Relaxed structures: In0.6875Ga0.3125As/In0.625Al0.375As0.25P0.75 on In0.5Al0.5As(001)

Each layer is strained to the substrate's lattice, and an alloy is one quasirandom cell.

Bulk In0.625Al0.375As0.25P0.75, strained in its (001) plane (6 Al, 4 As, 10 In and 12 P atoms), relaxed in r2SCAN+rVV10:
32
Lattice="8.3099 0 0 0 8.3099 0 0 0 11.3067" pbc="T T T"
In 4.195 0.047 0.59
In 8.273 0.044 0.618
In 4.162 4.12 0.64
Al 8.301 4.128 0.655
P 1.976 4.144 2.003
P 6.334 4.143 2.005
As 2.093 0.003 2.125
P 6.219 0.006 2.121
In 6.225 2.119 3.532
In 6.227 6.185 3.545
In 2.082 2.154 3.58
In 2.081 6.149 3.596
P 4.169 2.202 5.018
As 8.292 2.084 5.121
P 4.171 6.105 5.073
As 8.291 6.218 5.183
In 4.194 0.028 6.386
Al 4.166 4.119 6.414
Al 8.263 0.031 6.466
Al 8.301 4.116 6.492
P 6.22 4.05 7.709
P 2.091 4.051 7.705
As 1.983 0.097 7.829
P 6.325 0.102 7.832
Al 6.259 2.124 9.134
In 6.266 6.187 9.132
Al 2.056 2.159 9.173
In 2.048 6.153 9.175
P 4.169 2.102 10.369
P 8.3 2.212 10.485
P 4.17 6.223 10.542
P 8.297 6.117 10.661

A superlattice of the two layers (7 Al, 31 As, 6 Ga, 35 In and 17 P atoms), relaxed in r2SCAN:
96
Lattice="8.3099 0 0 0 8.3099 0 0 0 35.0597" pbc="T T T"
In 4.166 4.162 0.742
Ga 4.154 8.307 0.711
In 8.305 4.156 0.846
In 0.01 8.307 0.891
As 6.081 0.01 2.248
As 2.236 0 2.266
As 6.203 4.144 2.33
As 2.112 4.157 2.324
In 6.175 6.244 3.822
In 2.141 2.074 3.864
In 6.17 2.066 3.87
In 2.143 6.238 3.86
As 8.293 6.247 5.314
As 0.001 2.066 5.355
As 4.154 2.18 5.518
As 4.181 6.133 5.475
Ga 4.173 4.178 6.94
In 8.282 4.176 6.901
In 4.175 8.292 6.92
In 8.28 8.291 6.901
As 2.174 4.253 8.349
As 6.126 4.155 8.439
As 2.07 8.212 8.409
As 6.229 0.002 8.498
In 2.11 2.083 9.812
Ga 6.182 2.077 9.824
Ga 2.116 6.232 9.807
Ga 6.193 6.233 9.816
As 0.002 6.208 11.088
As 8.205 2.096 11.174
As 4.153 6.323 11.231
As 4.243 1.979 11.318
In 4.167 4.173 12.729
In 8.292 4.177 12.704
Ga 4.177 8.286 12.741
In 8.289 8.284 12.668
As 2.146 8.307 14.145
As 2.064 4.149 14.24
As 6.165 8.283 14.193
As 6.241 4.169 14.266
In 2.062 2.052 15.768
In 6.247 2.063 15.768
In 2.06 6.249 15.76
In 6.25 6.236 15.803
As 4.156 2.071 17.298
As 4.145 6.234 17.294
As 8.308 2.156 17.377
As 0.01 6.15 17.377
Al 0.004 4.159 18.815
In 4.143 4.16 18.838
In 4.194 8.303 18.836
In 8.273 8.304 18.851
P 1.962 4.168 20.188
P 6.341 4.169 20.158
As 2.09 8.29 20.343
P 6.222 8.29 20.336
In 6.231 2.131 21.677
In 2.08 2.16 21.737
In 6.234 6.171 21.742
In 2.076 6.142 21.803
P 4.174 2.209 23.155
P 4.174 6.102 23.245
As 8.291 2.088 23.264
As 8.289 6.216 23.363
In 4.195 0.037 24.525
Al 8.262 0.039 24.604
Al 4.169 4.115 24.553
Al 8.302 4.11 24.631
P 2.091 4.047 25.815
P 6.224 4.046 25.821
As 1.981 0.101 25.954
P 6.33 0.104 25.958
Al 6.266 2.132 27.233
In 6.276 6.178 27.231
Al 2.054 2.169 27.274
In 2.044 6.144 27.274
P 4.172 2.117 28.427
P 8.3 2.236 28.572
P 4.174 6.214 28.613
P 8.298 6.097 28.761
In 4.196 0.058 29.915
In 8.274 0.054 29.955
In 4.172 4.115 30.011
Al 8.3 4.12 30.081
As 2.097 0.021 31.421
P 6.217 0.024 31.42
P 2.011 4.13 31.391
P 6.307 4.13 31.418
In 2.126 2.114 32.935
In 6.189 2.067 32.907
In 2.121 6.193 32.892
In 6.194 6.243 32.86
P 4.164 1.994 34.441
As 8.307 2.067 34.401
As 8.304 6.242 34.379
P 4.166 6.319 34.411
